Relaxed surfaces of Ag2CrO2 (P-3m1)

Miller indices refer to the conventional cell with roughly a = 2.9 Å, c = 8.7 Å. A slab's termination, or an adsorbate's site, needn't be the most stable one. Unless it was free, the lattice is the bulk crystal's, which may come from another functional.

A (0001) slab (4 Ag, 2 Cr and 4 O atoms, net moment 5.2 μB), relaxed in r2SCAN with the first 5 atoms held:
10
Lattice="2.9425 0 0 -1.4713 2.5483 0 0 0 29.5515" pbc="T T F"
Ag 0 1.699 11.406
Ag 1.471 0.849 13.665
O 1.471 0.849 15.886
Cr 0 0 16.879
O 0 1.699 17.871
O 1.471 0.849 7.302
Cr 0 0 8.155
O 0 1.699 9.199
Ag 0 1.699 20.07
Ag 1.471 0.849 22.321

A (01-11) slab (10 Ag, 5 Cr and 10 O atoms, net moment 13.9 μB), relaxed in r2SCAN:
25
Lattice="2.9425 0 0 -1.4713 9.0524 0 0 0 25.2525" pbc="T T F"
O 0 7.803 7.248
Ag 0 5.686 7.825
Cr 1.471 8.842 7.8
Ag 1.471 3.301 7.905
O 1.471 1.098 8.165
O 1.471 8.561 9.645
Cr 1.471 0.742 10.151
Ag 0 4.076 10.208
Ag 1.471 6.43 10.283
O 0 1.914 10.694
O 1.471 0.25 12.058
Cr 0 1.435 12.626
Ag 1.471 4.76 12.591
Ag 0 7.162 12.661
O 1.471 2.619 13.194
O 0 0.955 14.558
Ag 0 5.491 14.969
Ag 1.471 7.846 15.044
Cr 1.471 2.128 15.102
O 0 3.361 15.607
O 1.471 1.772 17.087
Ag 0 8.621 17.347
Ag 1.471 6.236 17.427
Cr 0 3.08 17.453
O 1.471 4.119 18.005

A (01-13) slab (12 Ag, 6 Cr and 12 O atoms, net moment 16.3 μB), relaxed in r2SCAN:
30
Lattice="2.9425 0 0 -1.4713 11.5714 0 0 0 24.8197" pbc="T T F"
Ag 0 5.248 7.33
O 1.471 8.596 7.635
O 1.471 11.06 7.611
Cr 0 9.79 7.762
Ag 1.471 3.099 8.221
Ag 1.471 6.945 9.09
Cr 0 0.027 9.47
O 1.471 1.319 9.466
O 0 10.261 9.569
Ag 0 4.761 10.116
Ag 0 8.553 11.017
O 0 0.379 11.422
Cr 1.471 1.685 11.436
O 0 3.002 11.442
Ag 1.471 6.373 11.964
Ag 1.471 10.249 12.855
O 1.471 2.049 13.377
Cr 0 3.366 13.384
O 1.471 4.671 13.398
Ag 0 8.07 13.803
Ag 1.471 0.29 14.704
Cr 1.471 5.024 15.35
O 0 6.361 15.251
O 0 3.732 15.354
Ag 1.471 9.677 15.729
Ag 0 1.952 16.599
Cr 0 6.833 17.058
O 1.471 5.563 17.209
O 1.471 8.026 17.185
Ag 0 11.375 17.49

A (10-10) slab (8 Ag, 4 Cr and 8 O atoms, net moment 11.1 μB), relaxed in r2SCAN:
20
Lattice="2.9425 0 0 0 8.6863 0 0 0 23.7438" pbc="T T F"
O 0 7.667 7.208
Ag 0 5.483 7.448
Cr 1.471 8.473 8.061
O 0 0.932 8.804
Ag 0 3.134 8.84
O 1.471 7.655 9.747
Ag 1.471 5.382 9.824
Cr 0 0.009 10.585
O 1.471 0.983 11.439
Ag 1.471 3.186 11.448
Ag 0 5.5 12.296
O 0 7.704 12.305
Cr 1.471 8.678 13.159
Ag 0 3.304 13.92
O 0 1.032 13.997
Ag 1.471 5.552 14.903
O 1.471 7.755 14.94
Cr 0 0.213 15.683
Ag 1.471 3.203 16.296
O 1.471 1.019 16.535

A (01-12) slab (10 Ag, 5 Cr and 10 O atoms, net moment 13.6 μB), relaxed in r2SCAN with the first 10 atoms held:
25
Lattice="2.9425 0 0 0 10.0711 0 0 0 24.7264" pbc="T T F"
Ag 1.471 6.87 10.522
Ag 0 4.491 10.933
O 0 0.004 11.596
Cr 1.471 1.29 11.826
O 0 2.575 12.057
Ag 0 8.159 12.72
Ag 1.471 5.781 13.131
O 1.471 1.293 13.794
Cr 0 2.579 14.024
O 1.471 3.865 14.255
O 0 7.512 7.257
Cr 1.471 8.659 7.578
O 0 9.937 7.671
Ag 0 5.587 8.283
Ag 1.471 3.278 8.839
O 1.471 8.787 9.437
Cr 0 0.043 9.597
O 1.471 1.297 9.835
Ag 1.471 9.389 14.783
Ag 0 7.035 15.359
O 0 2.65 16.05
Cr 1.471 4.004 16.132
O 0 5.138 16.467
Ag 0 0.644 16.886
Ag 1.471 8.44 17.408

A (01-12) slab (10 Ag, 5 Cr and 10 O atoms, net moment 13.7 μB), relaxed in r2SCAN with the first 7 atoms held:
25
Lattice="2.9425 0 0 0 10.0711 0 0 0 24.9789" pbc="T T F"
Ag 0 8.159 11.185
Ag 1.471 5.781 11.596
O 1.471 1.293 12.259
Cr 0 2.579 12.489
O 1.471 3.865 12.72
Ag 1.471 9.449 13.383
Ag 0 7.07 13.794
Ag 1.471 3.337 7.565
O 1.471 8.801 7.879
Cr 0 9.934 8.197
O 1.471 1.209 8.266
Ag 1.471 6.883 8.914
Ag 0 4.617 9.502
O 0 0.001 10.062
Cr 1.471 1.319 10.273
O 0 2.579 10.508
O 0 2.579 14.471
Cr 1.471 3.84 14.706
O 0 5.157 14.917
Ag 0 0.541 15.477
Ag 1.471 8.347 16.065
O 1.471 3.95 16.713
Cr 0 5.296 16.782
O 1.471 6.428 17.1
Ag 1.471 1.822 17.414
